Relaxed surfaces of CuAlS2 (I-42d)

Miller indices refer to the conventional cell with roughly a = 5.3 Å, c = 10.5 Å. A slab's termination, or an adsorbate's site, needn't be the most stable one. Unless it was free, the lattice is the bulk crystal's, which may come from another functional.

A (101) slab (6 Al, 6 Cu and 12 S atoms), relaxed in r2SCAN with the first 8 atoms held:
24
Lattice="5.2945 0 0 -2.6472 5.8711 0 0 0 27.6942" pbc="T T F"
Cu 2.647 3.484 11.796
S 1.287 1.718 12.386
Cu 0 5.823 12.977
S -1.324 4.04 13.6
Al 0 2.29 14.159
S 4.007 0.524 14.749
Al 2.647 4.629 15.34
S 1.324 2.879 15.898
S 0.994 4.032 7.398
Cu 2.566 5.344 7.926
Cu 2.354 2.757 8.613
S 1.424 0.634 8.907
Al 0.088 4.657 9.33
S -1.247 2.93 10.042
Al 0 1.124 10.623
S 1.315 5.26 11.171
Cu 2.634 1.086 16.56
S -1.367 5.176 17.12
Cu 0.087 3.472 17.771
S 4.053 1.65 18.265
Al 2.663 5.706 18.956
Al 2.243 2.066 19.469
S 1.317 4.045 19.617
S 1.318 0.49 20.608

A (110) slab (6 Al, 6 Cu and 12 S atoms), relaxed in r2SCAN:
24
Lattice="6.4403 0 0 -2.0878 6.0925 0 0 0 23.5506" pbc="T T F"
S 2.216 5.285 6.73
S -0.013 2.25 7.132
Cu 1.96 3.288 7.63
Al 6.011 0.125 7.651
Cu 1.411 5.973 8.739
S -0.908 5.318 8.915
S 3.325 2.222 9.048
Al -1.003 3.061 8.965
Cu 0.043 0.002 10.768
S 0.055 2.309 10.847
S 2.229 5.26 10.829
Al 2.218 2.992 10.869
S 3.272 2.214 12.722
S -0.989 5.355 12.704
Al 1.174 6.038 12.682
Cu -1.001 3.049 12.782
S 2.281 5.268 14.503
Al 0.041 0.015 14.585
S 0.136 2.272 14.636
Cu 2.455 2.927 14.811
Cu 3.003 0.242 15.921
Al 4.968 3.171 15.9
S -1.057 5.296 16.419
S 3.26 2.239 16.82

A (102) slab (12 Al, 12 Cu and 24 S atoms), relaxed in r2SCAN:
48
Lattice="5.2945 0 0 0 14.8988 0 0 0 23.5022" pbc="T T F"
S 3.947 1.848 6.726
S 4.084 5.525 6.888
S 3.893 13.019 6.95
S 3.983 9.199 7.143
Cu 4.923 0.011 7.567
Al 4.868 3.556 7.613
Cu 4.926 11.2 7.642
Al 4.914 7.337 7.836
Cu 3.004 1.814 8.785
Cu 2.826 5.504 8.83
Al 2.771 13.056 8.815
S 1.421 0.017 8.958
S 1.354 3.666 8.975
S 1.499 7.405 8.982
Al 2.688 9.395 8.969
S 1.407 11.204 8.992
Cu 0.042 7.419 10.748
S 4.058 1.824 10.843
S 4.066 5.479 10.803
S 3.974 9.268 10.836
Cu 0.014 11.165 10.822
S 3.98 13.047 10.787
Al 0.068 14.827 10.761
Al 0.105 3.636 10.863
Al 2.752 5.58 12.639
S 1.419 3.737 12.699
S 1.41 7.392 12.66
Al 2.716 9.288 12.741
S 1.333 11.068 12.715
Cu 2.661 12.95 12.681
S 1.327 14.847 12.666
Cu 2.689 1.797 12.754
S 4.146 1.812 14.52
S 4.001 5.55 14.527
S 4.068 9.2 14.544
S 4.054 12.911 14.511
Al 0.041 14.72 14.533
Cu 0.178 3.712 14.672
Cu 0.356 7.402 14.718
Al 0.124 11.059 14.687
Al 2.266 1.879 15.667
Al 2.221 5.66 15.889
Cu 2.275 9.206 15.935
Cu 2.279 12.915 15.86
S 1.335 0.017 16.359
S 1.436 3.691 16.614
S 1.246 11.096 16.552
S 1.3 7.368 16.776

A (211) slab (10 Al, 10 Cu and 20 S atoms), relaxed in r2SCAN with the first 16 atoms held:
40
Lattice="6.4403 0 0 -0.0884 9.8759 0 0 0 26.5223" pbc="T T F"
Cu 5.308 4.928 11.112
S 3.139 5.643 11.432
Cu 4.264 1.4 11.689
S 2.095 2.133 11.962
Al 3.132 7.747 12.267
S 0.992 8.442 12.524
Al 2.088 4.219 12.844
S 6.389 4.894 13.148
Cu 1.044 0.69 13.421
S 5.315 1.404 13.742
Cu 6.352 7.038 13.999
S 4.183 7.771 14.272
Al 5.308 3.509 14.576
S 3.169 4.204 14.833
Al 4.176 9.856 15.153
S 2.125 0.656 15.458
S 4.108 0.837 6.983
Cu 5.937 0.275 7.89
S 2.036 3.489 8.521
Al 3.93 2.351 8.558
Cu 3.37 9.687 8.888
S 1.056 9.808 9.206
S 6.168 6.355 9.449
Cu 1.629 5.342 9.818
Al 1.016 2.101 9.96
S 5.329 2.832 10.222
Al -0.062 8.237 10.515
S 4.266 9.106 10.855
Cu 3.22 6.309 15.811
S 0.986 6.897 16.044
Al 0.632 9.036 16.259
Cu 2.262 2.831 16.518
S 0.001 3.51 16.52
S 5.217 9.782 17.138
Cu 4.972 2.158 17.483
Al 6.294 5.532 17.593
S 4.215 6.295 17.869
S 3.129 2.539 18.594
Al 2.84 4.686 18.565
S 1.02 5.518 19.438
